Relaxed structures from a DFT study of an O vacancy near the interface of amorphous Al2O3 on bixbyite In2O3(001)

They can include metastable forms and reference structures, such as a clean host or a free molecule. Learned potentials proposed many of the starting structures, and made any amorphous part.

A periodic cell (Al88In96O275, charge +2), relaxed in HSE06:
459
Lattice="10.1571 10.1571 0 -10.1571 10.1571 0 0 0 26.5713" pbc="T T T"
O -0.573 13.394 -0.001
O -3.696 4.013 0.165
O -3.702 14.161 0.173
O 1.958 4.504 0.281
O 1.947 14.668 0.274
O -6.284 9.488 0.354
O 3.872 9.494 0.364
In -7.484 7.791 0.96
In 2.681 7.788 0.966
In -2.282 2.698 1.123
In 0.089 4.958 1.094
In 0.213 9.85 1.085
In -2.286 12.852 1.127
In 0.083 15.113 1.099
In 0.213 20.004 1.085
In -2.541 7.766 1.161
In 7.614 7.763 1.155
In 2.709 12.954 1.249
In 2.717 2.793 1.252
In -4.801 5.44 1.276
In 5.358 5.439 1.276
In -4.866 10.733 1.252
In 5.293 10.735 1.252
O -0.846 1.25 2.101
O 1.197 6.437 2.149
O -3.844 9.1 2.138
O 6.314 9.098 2.133
O -0.847 11.407 2.107
O 1.193 16.598 2.145
O 4.192 14.207 2.241
O -6.153 6.801 2.328
O 4.008 6.796 2.335
O -5.959 14.205 2.25
O -8.443 9.176 2.42
O 1.714 9.175 2.419
O -1.412 4.138 2.484
O -3.361 6.351 2.531
O -1.081 8.675 2.483
O -1.42 14.293 2.49
O -3.359 16.505 2.532
O -1.081 18.83 2.479
O -6.49 11.5 2.556
O 3.662 11.503 2.553
O -3.659 11.892 2.633
O 6.499 11.891 2.627
O 1.376 3.633 2.692
O 1.366 13.795 2.689
In 2.655 5.246 3.321
In -2.335 10.289 3.332
In 7.822 10.286 3.327
In 2.65 15.407 3.315
In -0.175 2.675 3.684
In -4.638 7.769 3.67
In 0.481 7.762 3.653
In 5.521 7.765 3.667
In -0.183 12.834 3.688
In 0.477 17.919 3.653
In -5.241 12.838 3.77
In 4.912 12.837 3.762
In -7.49 10.314 3.996
In 2.664 10.313 3.993
In -2.362 5.228 4.06
In -2.371 15.379 4.066
O 1.351 1.699 4.839
O -1.047 6.808 4.805
O -6.15 8.729 4.764
O 4.004 8.722 4.758
O 1.343 11.853 4.832
O -3.718 13.834 4.843
O 6.442 13.841 4.814
O -1.053 16.961 4.804
O 3.657 4.137 4.921
O 1.73 6.355 4.884
O -3.368 9.196 4.859
O 6.789 9.186 4.851
O -1.416 11.431 4.877
O 8.749 11.429 4.864
O 3.652 14.292 4.906
O 1.725 16.514 4.879
O -3.836 6.443 5.233
O 6.314 6.433 5.237
O -8.901 9.109 5.208
O 1.254 9.107 5.211
O -0.949 4.033 5.259
O -6.055 11.493 5.284
O 4.094 11.489 5.277
O -0.961 14.188 5.264
In 0.155 0.491 6.215
In -2.38 2.692 6.212
In 2.688 2.703 6.226
In 0.162 5.582 6.217
In -7.488 7.775 6.207
In -2.4 7.784 6.2
In 2.673 7.772 6.212
In 7.749 7.772 6.201
In -4.926 9.97 6.207
In 5.223 9.957 6.196
In 0.152 10.65 6.218
In -2.385 12.852 6.237
In 2.678 12.856 6.214
In -4.941 15.054 6.246
In 5.215 15.058 6.22
In 0.151 15.74 6.213
O 1.272 4.049 7.215
O -6.065 6.435 7.184
O 4.095 6.432 7.208
O -0.975 9.123 7.182
O -3.822 11.517 7.205
O 6.341 11.509 7.153
O 1.257 14.198 7.198
O -0.977 19.269 7.162
O -3.369 4.117 7.532
O -1.423 6.368 7.544
O -6.511 9.199 7.549
O 3.642 9.194 7.545
O -1.041 1.717 7.632
O 1.339 6.811 7.648
O 6.403 8.741 7.616
O -3.744 8.754 7.623
O -8.436 11.435 7.582
O 1.709 11.434 7.58
O -1.048 11.881 7.645
O -3.369 14.275 7.578
O -1.434 16.51 7.554
O 1.331 16.968 7.638
O -6.137 13.816 7.689
O 4.014 13.819 7.658
In 2.683 5.24 8.436
In -2.404 10.326 8.399
In 7.749 10.311 8.37
In 2.668 15.387 8.405
In 0.499 2.695 8.743
In -5.296 7.788 8.724
In -0.202 7.788 8.742
In 4.863 7.785 8.746
In 5.552 12.838 8.728
In -0.22 17.928 8.739
In -4.588 12.863 8.786
In 0.491 12.856 8.752
In -2.396 5.247 9.048
In -7.465 10.321 9.098
In 2.676 10.31 9.091
In -2.396 15.402 9.097
O -1.043 3.682 9.823
O -3.752 6.822 9.826
O 6.406 6.818 9.85
O 1.329 8.745 9.9
O -1.437 9.216 9.935
O 8.714 9.196 9.907
O 6.768 11.422 9.896
O 4.01 11.87 9.911
O -1.053 13.813 9.877
O 3.625 16.532 9.925
O 1.323 18.91 9.872
O 1.708 4.124 9.999
O 3.632 6.373 9.975
O -3.363 11.431 9.97
O -6.129 11.88 9.956
O 1.7 14.278 9.971
O -3.805 4.059 10.243
O 1.276 1.353 10.334
O -0.973 6.446 10.311
O -6.063 9.137 10.332
O 4.086 9.138 10.317
O 1.249 11.508 10.339
O -3.799 14.219 10.333
O -0.971 16.588 10.331
In -2.404 2.705 11.186
In -4.94 5.57 11.205
In -7.503 7.78 11.247
In -2.426 7.787 11.238
In 0.105 20.153 11.241
In 2.662 2.673 11.337
In 0.128 4.891 11.255
In 5.243 5.615 11.295
In 2.696 7.812 11.306
In 7.721 7.801 11.267
In 0.133 9.992 11.285
In -4.94 10.67 11.315
In 5.195 10.676 11.304
In 2.671 12.819 11.316
In -2.381 12.877 11.293
In 0.127 15.022 11.288
O 4.122 14.179 12.128
O -0.992 1.389 12.218
O 6.307 9.152 12.244
O -6.047 14.186 12.186
O -3.853 9.12 12.3
O 1.23 16.563 12.333
O 1.222 6.399 12.357
O -0.961 11.536 12.364
O -1.468 4.176 12.551
O -3.383 6.354 12.562
O -6.167 6.834 12.635
O -1.073 8.775 12.632
O -8.487 9.167 12.643
O 6.412 11.984 12.58
O -3.347 16.543 12.622
O -1.05 18.945 12.616
O 4.031 6.861 12.706
O 1.672 9.169 12.672
O -3.729 11.939 12.682
O 1.347 13.782 12.734
O -1.413 14.28 12.66
O 1.314 3.583 12.778
O 3.609 11.446 12.825
O -6.513 11.435 12.852
In 2.715 5.262 13.394
In -2.416 10.293 13.392
In 7.708 10.337 13.408
In 2.73 15.367 13.362
In 0.364 17.877 13.74
In -0.353 2.818 13.782
In -4.631 7.624 13.805
In 0.402 7.747 13.786
In -5.249 12.917 13.83
In 4.928 12.864 13.811
In 5.566 7.775 13.934
In -0.166 12.895 13.917
In -2.311 5.339 14.116
In -7.43 10.053 14.163
In -2.288 15.486 14.171
In 2.57 10.212 14.28
O 3.714 4.168 14.832
O -1.309 7.066 14.794
O 3.862 14.347 14.783
O 7.08 9.004 14.896
O 8.678 11.598 14.914
O -1.199 17.135 14.904
O -5.89 8.957 14.954
O -3.256 9.024 15.029
O 4.205 9.06 14.96
O -3.451 3.636 15.052
O 1.013 11.528 15.078
O -3.492 13.738 15.071
O -1.569 11.266 15.184
O 5.81 11.431 15.2
O 2.167 16.253 15.234
O -0.809 4.286 15.257
O 6.078 6.141 15.251
O -4.033 6.195 15.265
O 2.105 6.266 15.266
O -4.524 11.458 15.343
O -0.828 14.309 15.352
O 1.359 18.754 15.41
O 1.097 8.871 15.456
O -8.33 11.14 15.728
Al 7.263 12.23 15.726
Al -4.657 9.808 15.838
Al -2.969 12.19 15.787
Al -2.14 8.043 15.994
Al 8.109 8.139 15.974
Al -0.02 10.316 16.104
Al 4.802 10.302 16.069
O 3.325 11.277 16.227
Al -4.123 4.76 16.251
Al 2.994 4.92 16.29
Al -4.153 14.906 16.267
Al 3.09 14.988 16.263
O 1.491 3.879 16.424
O 1.61 13.96 16.425
Al -9.404 9.823 16.619
Al 1.767 17.319 16.605
Al -0.038 4.823 16.718
Al 1.631 7.303 16.675
Al 1.92 12.199 16.744
Al 0.079 14.884 16.732
O -1.037 9.075 16.935
Al 1.634 2.222 16.98
O -0.802 19.128 16.955
O -5.561 14.243 17.12
O 4.653 14.225 17.117
O 0.032 6.54 17.181
O 0.23 16.606 17.276
O -2.668 4.863 17.392
O -3.074 7.58 17.396
O 7.144 7.642 17.363
O -2.712 15.024 17.391
O 0.634 11.207 17.544
O 7.314 12.207 17.507
O -4.533 9.827 17.559
O 5.581 9.89 17.57
O -2.88 12.216 17.551
O 2.928 16.258 17.602
O 2.786 6.092 17.657
O 0.554 1.067 17.78
O 1.535 18.776 17.896
O 1.438 8.482 18.049
O -0.393 3.908 18.314
O -0.4 14.064 18.316
Al -2.167 3.427 18.42
Al -2.551 6.289 18.438
Al -0.317 8.152 18.392
Al -2.171 13.616 18.419
Al -2.575 16.471 18.393
Al -0.221 18.153 18.441
O 2.449 2.808 18.483
O 2.469 12.912 18.474
Al -4.289 8.264 18.637
Al 5.858 8.297 18.562
Al -5.963 13.387 18.595
Al 4.186 13.351 18.571
Al -3.665 10.965 18.721
Al 6.52 10.966 18.695
O 4.135 7.984 18.945
O -6.016 8.003 18.996
Al -7.54 8.741 19.35
Al 0.756 10.853 19.292
O -5.194 11.933 19.343
Al 1.066 3.629 19.424
Al 3.333 6.225 19.409
O -3.949 6.582 19.412
O 6.194 6.591 19.368
Al 2.604 8.714 19.354
O 5.024 11.963 19.379
Al 1.104 13.729 19.35
Al 3.339 16.364 19.387
O -1.253 6.948 19.477
Al -9.453 10.851 19.505
O -1.257 17.041 19.464
O -3.369 9.417 19.637
O 6.822 9.404 19.589
O -0.439 9.545 19.621
O -3.225 3.906 19.715
O 4.271 4.581 19.681
O -3.257 14.062 19.71
O 4.299 14.724 19.655
O -0.378 19.591 19.691
O -7.719 10.43 19.812
O 2.459 10.418 19.768
O -2.459 11.611 20.028
O 7.723 11.601 20.006
O 0.308 12.346 20.175
O 1.896 15.044 20.215
O 1.992 17.486 20.173
O 0.301 2.245 20.267
O 1.861 4.92 20.26
O 2.128 7.344 20.333
Al -4.215 5.301 20.599
Al -4.214 15.494 20.603
Al -1.933 9.85 20.682
Al 8.222 9.819 20.671
Al -6.205 11.19 20.804
Al 3.94 11.172 20.787
Al -3.636 12.745 20.938
Al 6.494 12.718 20.91
O -5.934 6.296 21.182
O 4.304 6.277 21.229
Al -1.59 6.792 21.287
Al -1.584 16.938 21.276
Al 3.684 14.4 21.409
Al 3.719 4.264 21.457
O 3.106 12.64 21.51
O -7.047 12.659 21.517
Al -0.861 12.436 21.589
Al 1.671 16.338 21.608
Al -0.885 2.296 21.659
O -2.853 5.68 21.732
Al 1.668 6.187 21.672
O -4.608 11.413 21.738
O 5.546 11.391 21.739
O -2.847 15.84 21.729
O -2.26 8.382 21.812
O 7.892 8.371 21.804
O -6.4 9.514 21.777
O 3.745 9.512 21.787
O -4.689 14.116 21.797
O 5.443 14.117 21.786
O -0.101 6.13 22.026
O -0.979 10.707 22.026
O 9.187 10.703 22.013
O -0.089 16.28 21.995
O -2.41 2.956 22.112
O -2.369 13.127 22.109
Al -6.153 7.736 22.213
Al 3.995 7.733 22.214
O 0.169 13.564 22.504
O 0.153 3.413 22.573
O 2.501 4.69 22.692
O 2.492 14.849 22.663
Al 1.844 2.882 22.841
Al 1.842 13.032 22.827
O 2.387 17.548 22.815
O 2.411 7.364 22.888
O -8.657 11.144 22.933
O 1.499 11.148 22.955
Al -3.225 4.25 23.101
Al -3.198 14.413 23.099
Al -7.213 10.17 23.207
Al 2.942 10.171 23.217
Al 0.02 0.088 23.415
Al -0.195 4.987 23.441
Al -3.209 8.319 23.36
Al 6.944 8.318 23.358
Al 0.015 10.251 23.419
Al -0.167 15.128 23.407
O -4.925 7.748 23.488
O 5.229 7.754 23.501
Al -4.418 11.368 23.491
Al 5.736 11.366 23.49
O 0.123 8.591 23.972
O -3.249 10.046 23.988
O 6.915 10.048 23.983
O 0.122 18.745 23.962
O -6.041 11.096 24.123
O 4.116 11.097 24.132
O -1.73 4.704 24.177
O -4.029 5.414 24.175
O -3.982 12.91 24.174
O 6.16 12.913 24.172
O -1.702 14.869 24.163
O -4.012 15.569 24.18
O -2.193 17.575 24.448
O -2.198 7.412 24.45
Al 1.763 17.872 24.528
O 1.692 3.155 24.618
O 0.879 5.883 24.581
Al 1.771 7.723 24.569
O 1.657 13.339 24.6
O 0.883 16.055 24.555
O -7.65 9.364 24.653
O 2.507 9.372 24.67
O -0.652 1.077 24.779
O -0.658 11.234 24.789
Al -5.321 6.357 24.913
Al 4.846 6.365 24.913
Al 2.343 4.882 25.181
Al 2.335 15.05 25.176
O 4.124 4.602 25.307
Al -2.664 5.839 25.264
O 4.115 14.755 25.317
Al -2.644 16 25.255
Al -0.697 7.805 25.416
Al -2.221 10.528 25.388
Al 7.939 10.527 25.385
O 3.141 16.977 25.433
Al -0.691 17.961 25.414
O 3.15 6.824 25.475
Al 0.487 2.27 25.589
Al 0.477 12.435 25.587
Al -4.882 13.436 25.593
Al 5.271 13.436 25.597
Al -6.926 10.645 25.759
Al 3.233 10.65 25.766
O -4.128 6.732 26.301
O 6.041 6.731 26.303
O 0.893 8.094 26.339
O -1.532 9.174 26.329
O 8.63 9.175 26.325
O 0.897 18.254 26.332
O -5.936 12.172 26.44
O 4.221 12.175 26.446
O -8.561 11.337 26.541
O -3.211 11.337 26.528
O 6.95 11.342 26.522
O 1.595 11.351 26.539
O -1.352 16.524 26.547
O -0.564 3.237 26.564
O -1.359 6.367 26.551
